Relaxed structures: Mg3Y4Co2

In Mg3Y4Co2, a fraction x of the Y atoms was replaced by Lu. Every composition used one cell of 9 atoms with 4 of these sites, and the atoms and the lattice relaxed.

Mg3Y4Co2 (P2/m), relaxed in HSE06:
{"group": "P2/m", "cell": {"a": 7.544, "b": 3.663, "c": 8.319, "beta": 110.22}, "sites": [["Co", "2n", 0.361, 0.5, 0.9019], ["Mg", "1b", 0, 0.5, 0], ["Mg", "2n", 0.287, 0.5, 0.4961], ["Y", "2m", 0.1084, 0, 0.7333], ["Y", "2m", 0.3961, 0, 0.1817]]}

Mg3Y3LuCo2 (Pm), relaxed in PBEsol:
{"group": "Pm", "cell": {"a": 7.423, "b": 3.63, "c": 8.052, "beta": 109.9}, "sites": [["Co", "1b", 0.3498, 0.5, 0.892], ["Co", "1b", 0.646, 0.5, 0.1065], ["Lu", "1a", 0.1029, 0, 0.7283], ["Mg", "1b", 0.29, 0.5, 0.5028], ["Mg", "1b", 0.7138, 0.5, 0.5042], ["Mg", "1b", 0.9992, 0.5, 0.9942], ["Y", "1a", 0.397, 0, 0.1787], ["Y", "1a", 0.6, 0, 0.8214], ["Y", "1a", 0.9013, 0, 0.272]]}

Mg3Y3LuCo2 (Pm), relaxed in HSE06:
{"group": "Pm", "cell": {"a": 7.549, "b": 3.647, "c": 8.245, "beta": 110.38}, "sites": [["Co", "1b", 0.3588, 0.5, 0.9006], ["Co", "1b", 0.6385, 0.5, 0.0981], ["Lu", "1a", 0.1108, 0, 0.7333], ["Mg", "1b", 0.2863, 0.5, 0.4983], ["Mg", "1b", 0.7167, 0.5, 0.5075], ["Mg", "1b", 0.9995, 0.5, 0.9955], ["Y", "1a", 0.3958, 0, 0.183], ["Y", "1a", 0.6012, 0, 0.8166], ["Y", "1a", 0.8924, 0, 0.267]]}

Mg3Y2Lu2Co2 (P2/m), relaxed in PBEsol:
{"group": "P2/m", "cell": {"a": 7.367, "b": 3.591, "c": 8.081, "beta": 109.42}, "sites": [["Co", "2n", 0.3539, 0.5, 0.892], ["Lu", "2m", 0.3973, 0, 0.1703], ["Mg", "1b", 0, 0.5, 0], ["Mg", "2n", 0.2959, 0.5, 0.5001], ["Y", "2m", 0.0987, 0, 0.7265]]}

Mg3Y2Lu2Co2 (P2/m), relaxed in HSE06:
{"group": "P2/m", "cell": {"a": 7.46, "b": 3.615, "c": 8.308, "beta": 109.92}, "sites": [["Co", "2n", 0.3611, 0.5, 0.9007], ["Lu", "2m", 0.3952, 0, 0.1753], ["Mg", "1b", 0, 0.5, 0], ["Mg", "2n", 0.2918, 0.5, 0.4966], ["Y", "2m", 0.1068, 0, 0.7319]]}

Mg3YLu3Co2 (Pm), relaxed in PBEsol:
{"group": "Pm", "cell": {"a": 7.363, "b": 3.567, "c": 8.011, "beta": 109.56}, "sites": [["Co", "1b", 0.3541, 0.5, 0.8916], ["Co", "1b", 0.6498, 0.5, 0.1096], ["Lu", "1a", 0.3995, 0, 0.1711], ["Lu", "1a", 0.604, 0, 0.8289], ["Lu", "1a", 0.8984, 0, 0.2741], ["Mg", "1b", 0.0015, 0.5, 0.0062], ["Mg", "1b", 0.2916, 0.5, 0.4951], ["Mg", "1b", 0.7039, 0.5, 0.4976], ["Y", "1a", 0.0973, 0, 0.7258]]}

Mg3YLu3Co2 (Pm), relaxed in HSE06:
{"group": "Pm", "cell": {"a": 7.478, "b": 3.595, "c": 8.227, "beta": 110.08}, "sites": [["Co", "1b", 0.3617, 0.5, 0.9006], ["Co", "1b", 0.641, 0.5, 0.1005], ["Lu", "1a", 0.3981, 0, 0.1771], ["Lu", "1a", 0.6053, 0, 0.8234], ["Lu", "1a", 0.8905, 0, 0.2687], ["Mg", "1b", 0.0007, 0.5, 0.0048], ["Mg", "1b", 0.2884, 0.5, 0.4922], ["Mg", "1b", 0.7082, 0.5, 0.5015], ["Y", "1a", 0.1062, 0, 0.7313]]}

Mg3Lu4Co2 (P2/m), relaxed in PBEsol:
{"group": "P2/m", "cell": {"a": 7.36, "b": 3.541, "c": 7.942, "beta": 109.72}, "sites": [["Co", "2n", 0.3501, 0.5, 0.8899], ["Lu", "2m", 0.0998, 0, 0.725], ["Lu", "2m", 0.3985, 0, 0.1721], ["Mg", "1b", 0, 0.5, 0], ["Mg", "2n", 0.2917, 0.5, 0.4976]]}

Mg3Lu4Co2 (P2/m), relaxed in HSE06:
{"group": "P2/m", "cell": {"a": 7.487, "b": 3.578, "c": 8.144, "beta": 110.26}, "sites": [["Co", "2n", 0.3594, 0.5, 0.8992], ["Lu", "2m", 0.1084, 0, 0.7308], ["Lu", "2m", 0.3976, 0, 0.1783], ["Mg", "1b", 0, 0.5, 0], ["Mg", "2n", 0.2882, 0.5, 0.4946]]}
